Relaxed structures from a DFT study of the ligand transfer F* + Sn(acac)2 → acac* + SnF(acac), which hands acac to the added Al atom (originally bonded to 5 F) on α-AlF3(01-12) with one added AlF3 unit

They can include metastable forms and reference structures, such as a clean host or a free molecule. Learned potentials proposed many of the starting structures, and made any amorphous part.

A slab (Al49C10F147H14O4Sn), relaxed in r2SCAN+rVV10 with the first 56 atoms held:
225
Lattice="13.872 0 0 0.5614 13.8607 0 0 0 30" pbc="T T F"
F 6.68 0.451 6
F 13.616 0.451 6.001
F 3.353 3.916 6
F 10.285 3.914 6.001
F 6.958 7.379 6.001
F 13.898 7.383 6
F 3.633 10.847 6
F 10.57 10.849 6
F 1.965 0.369 7.363
F 8.901 0.369 7.363
F 3.991 1.794 7.396
F 10.927 1.794 7.397
F 5.574 3.834 7.363
F 12.509 3.834 7.362
F 0.663 5.26 7.395
F 7.6 5.259 7.396
F 2.246 7.3 7.363
F 9.181 7.299 7.362
F 4.272 8.725 7.396
F 11.207 8.725 7.395
F 5.854 10.765 7.363
F 12.791 10.765 7.363
F 0.944 12.19 7.396
F 7.88 12.19 7.396
Al 0.153 0.141 7.579
Al 7.089 0.141 7.579
Al 3.762 3.606 7.579
Al 10.697 3.606 7.58
Al 0.434 7.072 7.579
Al 7.37 7.071 7.579
Al 4.042 10.536 7.579
Al 10.978 10.537 7.579
Al 3.605 0.18 7.966
Al 10.541 0.18 7.967
Al 0.277 3.646 7.966
Al 7.214 3.645 7.967
Al 3.886 7.111 7.966
Al 10.822 7.111 7.965
Al 0.559 10.576 7.966
Al 7.494 10.576 7.966
F 6.93 1.913 8.076
F 13.866 1.913 8.076
F 2.002 3.298 8.083
F 8.938 3.297 8.086
F 3.603 5.378 8.076
F 10.539 5.378 8.075
F 5.611 6.763 8.085
F 12.546 6.763 8.082
F 7.211 8.843 8.075
F 14.147 8.843 8.077
F 2.283 10.227 8.084
F 9.219 10.228 8.083
F 3.883 12.308 8.076
F 10.819 12.308 8.077
F 5.891 13.693 8.084
F 12.827 13.693 8.084
F 4.157 3.335 9.414
F 0.819 6.8 9.413
F 7.745 6.808 9.428
F 4.425 10.267 9.42
F 11.35 10.259 9.417
F 1.083 13.741 9.445
F 8.028 13.735 9.42
F 11.05 3.368 9.476
F 3.287 0.62 9.608
F 10.23 0.599 9.615
F 6.928 4.073 9.622
F 13.833 4.076 9.604
F 3.573 7.544 9.614
F 10.506 7.507 9.622
F 7.175 10.997 9.616
F 14.111 11.004 9.61
F 5.457 0.608 10.849
F 2.146 4.068 10.838
F 0.949 8.945 10.847
F 12.395 0.586 10.912
F 0.682 2.006 10.883
F 7.606 2.018 10.897
F 4.281 5.491 10.87
F 5.736 7.536 10.886
F 12.67 7.524 10.864
F 7.875 8.951 10.895
F 2.412 10.993 10.865
F 9.334 10.989 10.881
F 4.565 12.417 10.867
F 11.48 12.397 10.862
F 9.076 4.073 10.968
F 11.213 5.473 10.966
Al 7.205 0.28 11.135
Al 3.89 3.748 11.12
Al 0.549 7.209 11.121
Al 7.49 7.208 11.142
Al 4.157 10.679 11.13
Al 11.093 10.665 11.13
Al 0.273 0.275 11.192
Al 3.745 0.288 11.326
Al 10.676 0.267 11.347
Al 0.424 3.742 11.313
Al 10.829 3.73 11.259
Al 4.021 7.218 11.345
Al 0.694 10.671 11.338
Al 7.363 3.75 11.361
Al 10.961 7.203 11.364
Al 7.623 10.681 11.353
F 10.422 2.014 11.631
F 3.506 2.05 11.618
F 5.604 3.425 11.6
F 12.566 3.396 11.612
F 7.093 5.514 11.626
F 14.048 5.511 11.591
F 2.27 6.897 11.613
F 9.2 6.896 11.628
F 3.773 8.982 11.619
F 10.704 8.97 11.601
F 12.811 10.342 11.602
F 5.869 10.358 11.618
F 7.368 12.444 11.613
F 14.323 12.422 11.618
F 2.572 13.804 11.609
F 9.471 13.806 11.604
F 14.108 7.709 12.848
F 6.852 0.735 12.881
F 13.868 0.708 12.936
F 3.611 4.223 12.858
F 7.178 7.675 12.884
F 10.771 11.109 12.867
F 3.851 11.165 12.869
F 4.202 0.022 13.043
F 0.888 3.484 12.996
F 10.59 4.123 13.013
F 1.101 10.357 13.045
F 11.601 13.779 13.048
F 7.715 3.468 13.088
F 4.408 6.941 13.072
F 11.359 6.991 13.087
F 7.984 10.425 13.088
F 2.168 0.696 14.239
F 11.185 2.064 14.307
F 12.744 4.164 14.309
F 0.978 5.652 14.276
F 1.22 12.502 14.298
F 9.011 0.604 14.36
F 5.74 4.121 14.432
F 2.406 7.598 14.44
F 4.54 9.092 14.378
F 12.934 11.026 14.36
Al 7.275 0.425 14.525
F 4.281 2.167 14.519
Al 4.004 3.925 14.508
F 7.877 5.618 14.452
Al 0.658 7.374 14.485
Al 7.598 7.354 14.524
F 9.333 7.59 14.458
F 11.482 9.072 14.488
Al 4.238 10.826 14.514
Al 11.193 10.805 14.512
F 5.977 11.047 14.484
F 8.074 12.548 14.466
Al 0.409 0.388 14.654
Al 3.838 0.41 14.819
Al 11.041 3.792 14.798
Al 0.575 3.908 14.764
Al 10.804 0.387 14.854
Al 7.525 3.859 14.903
Al 11.109 7.302 14.928
Al 4.168 7.358 14.899
Al 0.821 10.819 14.864
Al 7.756 10.791 14.936
F 0.276 2.153 15.048
F 2.368 3.599 15.001
F 12.58 0.092 15.08
F 9.273 3.533 15.111
F 10.79 5.549 15.107
F 5.965 7.033 15.101
F 12.933 7.016 15.11
F 0.524 9.011 15.111
F 7.443 8.995 15.141
F 2.631 10.501 15.111
F 9.552 10.491 15.085
F 11.061 12.434 15.128
F 4.102 12.498 15.109
F 5.618 0.143 15.16
F 7.167 2.057 15.156
F 3.869 5.556 15.152
F 0.963 0.115 16.341
F 10.403 0.745 16.441
F 0.453 4.471 16.377
F 3.344 0.788 16.471
O 11.667 3.356 16.474
F 7.181 4.248 16.504
F 10.839 7.685 16.534
F 3.912 7.807 16.486
F 0.505 11.225 16.452
F 7.491 11.177 16.536
Al 1.774 1.149 17.541
F 2.299 2.788 17.511
H 9.087 3.396 17.646
H 9.969 4.915 17.61
C 11.205 3.18 17.651
H 5.548 5.222 17.823
O 0.096 1.888 17.929
C 9.964 3.914 18.043
H 4.728 6.698 18.342
C 12.902 1.51 18.571
C 11.737 2.264 18.582
O 2.751 5.231 18.56
Sn 0.872 4.233 18.718
C 5.052 5.713 18.668
H 13.758 13.289 18.691
F 2.238 0.237 18.839
H 9.862 3.98 19.124
C 3.873 4.892 19.082
C 13.007 0.262 19.376
H 11.042 2.009 19.373
H 5.789 5.782 19.467
H 12.097 0.055 19.932
H 13.869 0.315 20.045
C 4.068 3.826 19.97
O 1.84 3.027 20.213
H 5.083 3.664 20.304
C 3.095 2.966 20.479
H 3.281 0.915 20.91
C 3.485 1.864 21.411
H 4.533 1.91 21.697
H 2.854 1.902 22.3

A slab (Al49C10F147H14O4Sn), relaxed in r2SCAN+rVV10 with the first 56 atoms held:
225
Lattice="13.872 0 0 0.5614 13.8607 0 0 0 30" pbc="T T F"
F 6.68 0.451 6
F 13.616 0.451 6.001
F 3.353 3.916 6
F 10.285 3.914 6.001
F 6.958 7.379 6.001
F 13.898 7.383 6
F 3.633 10.847 6
F 10.57 10.849 6
F 1.965 0.369 7.363
F 8.901 0.369 7.363
F 3.991 1.794 7.396
F 10.927 1.794 7.397
F 5.574 3.834 7.363
F 12.509 3.834 7.362
F 0.663 5.26 7.395
F 7.6 5.259 7.396
F 2.246 7.3 7.363
F 9.181 7.299 7.362
F 4.272 8.725 7.396
F 11.207 8.725 7.395
F 5.854 10.765 7.363
F 12.791 10.765 7.363
F 0.944 12.19 7.396
F 7.88 12.19 7.396
Al 0.153 0.141 7.579
Al 7.089 0.141 7.579
Al 3.762 3.606 7.579
Al 10.697 3.606 7.58
Al 0.434 7.072 7.579
Al 7.37 7.071 7.579
Al 4.042 10.536 7.579
Al 10.978 10.537 7.579
Al 3.605 0.18 7.966
Al 10.541 0.18 7.967
Al 0.277 3.646 7.966
Al 7.214 3.645 7.967
Al 3.886 7.111 7.966
Al 10.822 7.111 7.965
Al 0.559 10.576 7.966
Al 7.494 10.576 7.966
F 6.93 1.913 8.076
F 13.866 1.913 8.076
F 2.002 3.298 8.083
F 8.938 3.297 8.086
F 3.603 5.378 8.076
F 10.539 5.378 8.075
F 5.611 6.763 8.085
F 12.546 6.763 8.082
F 7.211 8.843 8.075
F 14.147 8.843 8.077
F 2.283 10.227 8.084
F 9.219 10.228 8.083
F 3.883 12.308 8.076
F 10.819 12.308 8.077
F 5.891 13.693 8.084
F 12.827 13.693 8.084
F 4.112 3.344 9.441
F 0.814 6.843 9.408
F 7.742 6.81 9.426
F 4.417 10.252 9.42
F 11.352 10.268 9.422
F 8.039 13.734 9.424
F 11.02 3.378 9.488
F 1.086 13.766 9.451
F 3.289 0.621 9.601
F 10.239 0.611 9.616
F 13.847 4.034 9.599
F 6.967 4.07 9.625
F 3.56 7.533 9.612
F 10.499 7.52 9.616
F 7.176 10.995 9.618
F 14.119 10.955 9.625
F 5.474 0.592 10.848
F 4.563 12.388 10.832
F 12.409 0.607 10.917
F 7.641 2.01 10.912
F 4.268 5.471 10.885
F 5.719 7.529 10.864
F 12.653 7.585 10.882
F 7.865 8.949 10.901
F 2.404 10.972 10.894
F 9.334 10.999 10.885
F 11.498 12.411 10.865
F 0.696 2.012 11.027
F 2.135 4.06 10.96
F 11.198 5.487 10.966
F 0.945 8.938 10.964
Al 7.223 0.276 11.143
F 9.076 4.085 11.06
Al 0.529 7.211 11.129
Al 7.466 7.203 11.141
Al 4.155 10.659 11.133
Al 11.091 10.678 11.135
Al 0.285 0.257 11.206
Al 3.895 3.727 11.191
Al 3.757 0.26 11.299
Al 10.69 0.284 11.341
Al 10.824 3.743 11.287
Al 0.39 3.77 11.309
Al 4.006 7.194 11.341
Al 7.351 3.742 11.38
Al 10.94 7.221 11.352
Al 0.687 10.667 11.378
Al 7.623 10.677 11.357
F 5.617 3.366 11.543
F 13.954 5.538 11.453
F 3.504 2.007 11.633
F 12.544 3.371 11.567
F 7.069 5.512 11.622
F 2.249 6.866 11.597
F 9.18 6.903 11.619
F 3.766 8.964 11.616
F 10.676 8.989 11.604
F 12.801 10.343 11.632
F 5.869 10.353 11.624
F 7.378 12.438 11.62
F 14.305 12.405 11.584
F 2.585 13.765 11.586
F 9.496 13.794 11.613
F 10.415 2.021 11.659
F 6.891 0.718 12.895
F 3.782 4.173 12.935
F 14.093 7.516 12.919
F 7.126 7.667 12.882
F 3.849 11.138 12.88
F 10.782 11.16 12.871
F 13.886 0.515 12.961
F 0.623 3.855 13.032
F 4.788 13.753 12.988
F 7.603 3.485 13.12
F 10.718 4.133 13.069
F 4.402 6.935 13.057
F 11.328 6.985 13.066
F 1.069 10.434 13.119
F 7.994 10.41 13.093
F 11.653 13.829 13.053
F 2.196 0.644 14.229
F 4.358 2.048 14.306
F 2.349 7.542 14.33
F 9.06 0.633 14.379
F 11.226 2.115 14.436
F 9.269 7.623 14.381
F 4.509 9.057 14.405
F 11.468 9.098 14.356
Al 7.322 0.408 14.543
F 7.821 5.624 14.516
Al 7.532 7.353 14.528
Al 4.241 10.791 14.524
Al 11.19 10.822 14.513
F 5.982 11.024 14.474
F 12.938 11.041 14.484
F 8.146 12.532 14.456
F 2.252 3.325 14.564
Al 0.623 7.331 14.589
F 1.272 12.526 14.598
Al 0.432 0.422 14.718
Al 3.914 0.352 14.713
F 13.896 2.151 14.672
Al 3.978 3.79 14.695
F 5.71 4.092 14.651
Al 10.853 0.407 14.821
Al 0.547 3.823 14.83
F 12.721 4.28 14.786
Al 10.947 3.848 14.921
Al 4.096 7.288 14.873
Al 11.034 7.364 14.862
Al 7.762 10.783 14.936
F 9.205 3.51 15.005
Al 7.471 3.847 14.966
F 0.951 5.606 14.956
Al 0.829 10.798 14.981
F 5.661 0.056 15.124
F 3.724 5.512 15.076
F 10.666 5.627 15.102
F 5.898 7.026 15.112
F 12.841 7.053 15.113
F 9.565 10.484 15.108
F 4.12 12.474 15.12
F 11.05 12.467 15.112
F 12.603 0.07 15.161
F 7.158 2.02 15.188
F 0.529 8.979 15.157
F 7.414 8.992 15.163
F 2.64 10.477 15.156
F 10.442 0.727 16.445
F 1.071 0.862 16.389
F 3.494 0.878 16.368
F 3.631 3.3 16.44
F 10.768 7.867 16.442
F 3.753 7.712 16.451
F 7.49 11.198 16.528
F 1.014 3.427 16.557
F 7.309 4.194 16.603
F 0.518 11.103 16.589
O 11.219 3.486 16.674
Al 2.281 2.137 16.929
H 9.194 4.96 17.495
H 10.563 6.071 17.551
H 6.406 2.367 17.673
H 6.048 0.629 17.759
C 11.049 3.998 17.842
C 10.139 5.171 18.001
O 8.527 0.567 18.154
C 6.368 1.497 18.336
O 12.206 1.289 18.378
Sn 11.146 13.696 18.524
F 2.33 2.078 18.567
C 7.742 1.261 18.882
C 11.716 3.522 18.973
H 5.644 1.705 19.122
C 12.374 2.298 19.147
H 9.94 5.369 19.051
H 11.709 4.188 19.827
H 0.414 1.88 19.938
C 8.083 1.824 20.121
C 13.287 2.111 20.317
O 10.256 0.899 20.373
H 7.337 2.436 20.606
C 9.293 1.64 20.781
H 12.952 1.253 20.903
H 13.346 2.995 20.95
H 10.412 2.978 21.981
C 9.544 2.323 22.09
H 8.691 2.907 22.429
H 9.803 1.577 22.844

A slab (Al49C10F147H14O4Sn), relaxed in r2SCAN+rVV10 with the first 56 atoms held:
225
Lattice="13.872 0 0 0.5614 13.8607 0 0 0 30" pbc="T T F"
F 6.68 0.451 6
F 13.616 0.451 6.001
F 3.353 3.916 6
F 10.285 3.914 6.001
F 6.958 7.379 6.001
F 13.898 7.383 6
F 3.633 10.847 6
F 10.57 10.849 6
F 1.965 0.369 7.363
F 8.901 0.369 7.363
F 3.991 1.794 7.396
F 10.927 1.794 7.397
F 5.574 3.834 7.363
F 12.509 3.834 7.362
F 0.663 5.26 7.395
F 7.6 5.259 7.396
F 2.246 7.3 7.363
F 9.181 7.299 7.362
F 4.272 8.725 7.396
F 11.207 8.725 7.395
F 5.854 10.765 7.363
F 12.791 10.765 7.363
F 0.944 12.19 7.396
F 7.88 12.19 7.396
Al 0.153 0.141 7.579
Al 7.089 0.141 7.579
Al 3.762 3.606 7.579
Al 10.697 3.606 7.58
Al 0.434 7.072 7.579
Al 7.37 7.071 7.579
Al 4.042 10.536 7.579
Al 10.978 10.537 7.579
Al 3.605 0.18 7.966
Al 10.541 0.18 7.967
Al 0.277 3.646 7.966
Al 7.214 3.645 7.967
Al 3.886 7.111 7.966
Al 10.822 7.111 7.965
Al 0.559 10.576 7.966
Al 7.494 10.576 7.966
F 6.93 1.913 8.076
F 13.866 1.913 8.076
F 2.002 3.298 8.083
F 8.938 3.297 8.086
F 3.603 5.378 8.076
F 10.539 5.378 8.075
F 5.611 6.763 8.085
F 12.546 6.763 8.082
F 7.211 8.843 8.075
F 14.147 8.843 8.077
F 2.283 10.227 8.084
F 9.219 10.228 8.083
F 3.883 12.308 8.076
F 10.819 12.308 8.077
F 5.891 13.693 8.084
F 12.827 13.693 8.084
F 4.11 3.338 9.444
F 11.027 3.347 9.416
F 7.748 6.802 9.422
F 4.424 10.252 9.415
F 11.35 10.276 9.43
F 8.045 13.734 9.423
F 1.08 13.759 9.447
F 0.783 6.857 9.47
F 3.292 0.624 9.601
F 10.247 0.602 9.624
F 6.946 4.066 9.624
F 13.868 4.07 9.594
F 3.57 7.53 9.614
F 10.525 7.543 9.616
F 14.116 10.942 9.626
F 7.181 10.999 9.617
F 5.479 0.593 10.844
F 4.568 12.389 10.827
F 12.404 0.611 10.941
F 7.649 2.012 10.909
F 4.287 5.463 10.867
F 11.197 5.489 10.892
F 5.732 7.521 10.863
F 7.873 8.947 10.892
F 2.408 10.972 10.875
F 9.337 11.002 10.889
F 11.495 12.416 10.894
F 0.685 2.002 10.969
F 2.132 4.04 11.018
F 9.071 4.089 10.977
F 12.669 7.57 10.974
F 0.949 8.93 11.024
Al 7.224 0.275 11.138
Al 10.811 3.741 11.144
Al 7.475 7.202 11.134
Al 4.155 10.656 11.128
Al 11.094 10.678 11.147
Al 0.287 0.255 11.205
Al 3.905 3.726 11.186
Al 3.761 0.257 11.297
Al 0.377 3.75 11.3
Al 0.546 7.199 11.263
Al 4.016 7.189 11.345
Al 10.689 0.285 11.367
Al 7.356 3.74 11.376
Al 10.951 7.225 11.354
Al 0.691 10.664 11.375
Al 7.626 10.675 11.354
F 12.502 3.361 11.467
F 13.972 5.501 11.536
F 3.52 2.007 11.637
F 10.397 2.045 11.631
F 5.635 3.357 11.566
F 7.086 5.503 11.628
F 2.282 6.841 11.614
F 9.19 6.889 11.6
F 3.778 8.962 11.612
F 10.677 8.988 11.621
F 5.874 10.353 11.618
F 12.8 10.351 11.639
F 7.382 12.441 11.623
F 14.304 12.411 11.572
F 2.589 13.77 11.585
F 9.493 13.804 11.625
F 6.893 0.74 12.887
F 3.818 4.201 12.918
F 10.684 4.196 12.929
F 7.156 7.659 12.873
F 3.852 11.141 12.872
F 10.772 11.156 12.888
F 0.039 0.539 12.964
F 0.424 3.635 13.029
F 4.798 13.745 12.985
F 11.067 0.007 13.093
F 7.695 3.488 13.128
F 4.425 6.933 13.056
F 11.296 6.956 13.074
F 0.316 7.47 13.054
F 7.999 10.403 13.087
F 1.097 10.491 13.1
F 2.21 0.647 14.241
F 4.37 2.043 14.277
F 9.062 0.638 14.423
F 11.232 2.159 14.404
F 2.405 7.561 14.417
F 9.287 7.605 14.368
F 4.542 9.06 14.401
F 11.461 9.107 14.446
F 8.143 12.536 14.433
Al 7.327 0.41 14.525
F 2.245 3.311 14.472
F 7.871 5.6 14.519
Al 7.558 7.343 14.518
Al 4.245 10.786 14.515
Al 11.189 10.843 14.533
F 5.988 11.031 14.452
F 12.926 11.099 14.456
Al 3.974 3.787 14.647
Al 10.925 3.882 14.612
F 5.734 4.07 14.649
F 0.885 5.477 14.636
F 1.303 12.523 14.584
Al 3.928 0.349 14.71
Al 0.448 0.395 14.727
F 13.874 2.101 14.767
Al 0.542 3.771 14.816
Al 10.853 0.407 14.917
Al 0.687 7.288 14.886
Al 4.115 7.295 14.882
Al 11.043 7.349 14.88
Al 0.825 10.795 14.939
Al 7.757 10.782 14.924
Al 7.497 3.841 14.984
F 0.454 9.052 15.046
F 5.679 0.072 15.128
F 9.295 3.509 15.118
F 12.631 4.134 15.065
F 3.753 5.504 15.082
F 10.669 5.553 15.101
F 5.936 6.985 15.07
F 12.785 7.006 15.104
F 2.65 10.469 15.149
F 9.554 10.498 15.113
F 4.136 12.473 15.119
F 12.614 0.046 15.153
F 7.192 2.029 15.193
F 7.427 8.983 15.155
F 11.032 12.477 15.167
F 1.109 0.825 16.414
F 3.529 0.878 16.372
F 3.627 3.291 16.37
F 10.525 0.873 16.489
F 1.061 3.412 16.536
F 3.976 7.723 16.499
F 10.68 7.736 16.473
F 7.469 11.211 16.513
F 7.342 4.203 16.62
O 1.094 6.968 16.624
F 0.537 11.122 16.558
Al 2.309 2.126 16.933
H 12.603 8.104 17.379
H 13.93 9.245 17.594
C 0.63 7.211 17.793
C 13.504 8.308 17.962
O 2.915 5.292 18.201
Sn 5.073 5.311 18.166
F 2.351 2.06 18.573
O 5.189 3.204 18.568
H 6.087 0.816 18.703
C 1.004 6.481 18.928
H 13.218 8.434 19.003
C 2.044 5.562 19.098
H 4.433 0.74 19.296
C 5.44 1.091 19.537
C 5.397 2.58 19.659
H 0.422 6.686 19.816
H 2.575 3.883 20.299
O 5.275 5.47 20.303
H 5.782 0.602 20.446
C 2.17 4.886 20.434
C 5.57 3.186 20.913
H 1.213 4.835 20.95
H 2.866 5.456 21.055
C 5.502 4.553 21.172
H 5.764 2.533 21.751
C 5.681 5.052 22.573
H 6.442 5.834 22.58
H 4.75 5.516 22.907
H 5.956 4.261 23.265

A slab (Al49C5F146H7O2), relaxed in r2SCAN+rVV10 with the first 56 atoms held:
209
Lattice="13.872 0 0 0.5614 13.8607 0 0 0 30" pbc="T T F"
F 6.68 0.451 6
F 13.616 0.451 6.001
F 3.353 3.916 6
F 10.285 3.914 6.001
F 6.958 7.379 6.001
F 13.898 7.383 6
F 3.633 10.847 6
F 10.57 10.849 6
F 1.965 0.369 7.363
F 8.901 0.369 7.363
F 3.991 1.794 7.396
F 10.927 1.794 7.397
F 5.574 3.834 7.363
F 12.509 3.834 7.362
F 0.663 5.26 7.395
F 7.6 5.259 7.396
F 2.246 7.3 7.363
F 9.181 7.299 7.362
F 4.272 8.725 7.396
F 11.207 8.725 7.395
F 5.854 10.765 7.363
F 12.791 10.765 7.363
F 0.944 12.19 7.396
F 7.88 12.19 7.396
Al 0.153 0.141 7.579
Al 7.089 0.141 7.579
Al 3.762 3.606 7.579
Al 10.697 3.606 7.58
Al 0.434 7.072 7.579
Al 7.37 7.071 7.579
Al 4.042 10.536 7.579
Al 10.978 10.537 7.579
Al 3.605 0.18 7.966
Al 10.541 0.18 7.967
Al 0.277 3.646 7.966
Al 7.214 3.645 7.967
Al 3.886 7.111 7.966
Al 10.822 7.111 7.965
Al 0.559 10.576 7.966
Al 7.494 10.576 7.966
F 6.93 1.913 8.076
F 13.866 1.913 8.076
F 2.002 3.298 8.083
F 8.938 3.297 8.086
F 3.603 5.378 8.076
F 10.539 5.378 8.075
F 5.611 6.763 8.085
F 12.546 6.763 8.082
F 7.211 8.843 8.075
F 14.147 8.843 8.077
F 2.283 10.227 8.084
F 9.219 10.228 8.083
F 3.883 12.308 8.076
F 10.819 12.308 8.077
F 5.891 13.693 8.084
F 12.827 13.693 8.084
F 11.081 3.354 9.433
F 0.807 6.834 9.418
F 7.752 6.813 9.423
F 4.414 10.255 9.42
F 11.345 10.278 9.43
F 8.033 13.734 9.421
F 1.081 13.768 9.439
F 4.121 3.356 9.456
F 3.279 0.61 9.6
F 10.227 0.611 9.616
F 13.85 4.008 9.619
F 6.932 4.075 9.619
F 3.565 7.523 9.616
F 10.513 7.54 9.615
F 14.112 10.94 9.623
F 7.175 11.001 9.616
F 5.456 0.593 10.844
F 4.552 12.388 10.833
F 12.386 0.607 10.896
F 7.626 2.017 10.88
F 2.133 4.057 10.946
F 9.092 4.094 10.904
F 4.281 5.471 10.92
F 11.221 5.502 10.9
F 5.731 7.529 10.859
F 12.666 7.583 10.912
F 7.875 8.961 10.894
F 2.395 10.964 10.894
F 9.332 11.012 10.896
F 11.483 12.422 10.892
F 0.945 8.925 10.967
Al 7.202 0.288 11.135
F 0.673 2.012 11.067
Al 0.544 7.2 11.145
Al 7.478 7.213 11.137
Al 4.149 10.662 11.135
Al 11.085 10.685 11.146
Al 0.265 0.244 11.182
Al 3.898 3.727 11.22
Al 10.833 3.757 11.156
Al 3.741 0.257 11.308
Al 4.018 7.199 11.348
Al 10.669 0.297 11.352
Al 7.373 3.749 11.36
Al 0.415 3.769 11.356
Al 10.949 7.233 11.354
Al 0.681 10.651 11.375
Al 7.617 10.69 11.357
F 13.963 5.527 11.484
F 3.495 2.004 11.61
F 10.424 2.063 11.62
F 5.634 3.388 11.598
F 12.543 3.417 11.622
F 7.105 5.514 11.619
F 2.261 6.863 11.605
F 9.197 6.901 11.613
F 3.766 8.968 11.608
F 10.676 8.993 11.618
F 12.792 10.339 11.63
F 5.865 10.358 11.623
F 14.294 12.387 11.558
F 7.368 12.452 11.615
F 2.561 13.764 11.577
F 9.473 13.827 11.615
F 13.808 0.476 12.912
F 6.857 0.752 12.883
F 10.631 4.231 12.924
F 14.119 7.482 12.948
F 7.154 7.7 12.866
F 3.832 11.147 12.882
F 10.784 11.155 12.891
F 3.65 4.148 12.951
F 4.746 13.743 13
F 11.007 0.025 13.076
F 7.852 3.464 13.052
F 0.712 3.878 13.114
F 4.422 6.987 13.06
F 11.321 6.983 13.08
F 1.041 10.387 13.114
F 7.984 10.454 13.094
F 2.121 0.623 14.2
F 4.287 2.057 14.161
F 5.844 4.201 14.19
F 8.999 0.66 14.445
F 11.195 2.178 14.392
F 7.93 5.663 14.368
F 2.352 7.495 14.392
F 9.302 7.658 14.41
F 4.507 9.092 14.429
F 11.442 9.111 14.445
Al 7.245 0.479 14.544
Al 7.564 7.376 14.511
Al 4.224 10.835 14.533
Al 11.163 10.849 14.546
F 12.913 11.036 14.511
F 5.958 11.071 14.466
F 1.219 12.476 14.501
F 8.057 12.593 14.482
Al 0.365 0.354 14.638
F 0.091 2.11 14.577
Al 10.911 3.902 14.599
Al 0.631 7.3 14.625
Al 3.833 0.44 14.725
Al 4.153 3.823 14.697
Al 10.783 0.431 14.901
Al 0.597 3.756 14.93
Al 7.479 3.926 14.876
Al 4.141 7.306 14.892
Al 11.039 7.374 14.908
Al 7.728 10.822 14.937
F 2.349 3.447 14.97
F 12.658 4.126 14.968
F 3.826 5.555 15.045
Al 0.811 10.773 14.972
F 12.54 0.073 15.08
F 7.146 2.123 15.135
F 9.288 3.572 15.135
F 0.878 5.566 15.075
F 10.723 5.58 15.106
F 5.954 7.034 15.105
F 12.832 7.048 15.115
F 7.414 9.023 15.13
F 9.528 10.529 15.113
F 4.094 12.529 15.148
F 11.011 12.49 15.148
F 5.592 0.176 15.174
F 0.527 8.958 15.176
F 2.628 10.493 15.151
F 4.635 3.388 16.241
F 3.268 1.051 16.345
F 0.832 0.614 16.359
F 10.506 0.885 16.484
F 7.248 4.409 16.455
F 3.818 7.737 16.475
F 10.756 7.749 16.508
F 7.442 11.204 16.535
F 0.546 11.115 16.58
F 0.691 3.135 16.661
Al 1.86 1.814 17.235
O 2.761 3.141 18.018
H 5.267 4.06 18.353
O 1.723 0.845 18.719
C 3.586 2.998 18.992
H 4.051 5.057 19.112
C 4.56 4.095 19.19
C 2.583 0.881 19.692
C 3.548 1.87 19.825
H 5.093 4.015 20.134
H 3.111 12.68 20.157
H 4.244 1.808 20.648
C 3.013 13.635 20.678
H 2.007 13.655 21.102
H 3.75 13.7 21.473
